Relaxed structures: bilayer ZrTeSe4

The layers stand free in vacuum.

One layer alone (4 Se, 1 Te and 1 Zr atoms), relaxed in r2SCAN+rVV10:
6
Lattice="3.8571 0 0 0 6.8125 0 0 0 25.92" pbc="T T F"
Se 1.929 2.228 14.445
Se 0 5.746 14.492
Zr 1.929 0.041 16.038
Te 0 3.446 16.042
Se 0 1.144 17.587
Se 1.929 4.666 17.636
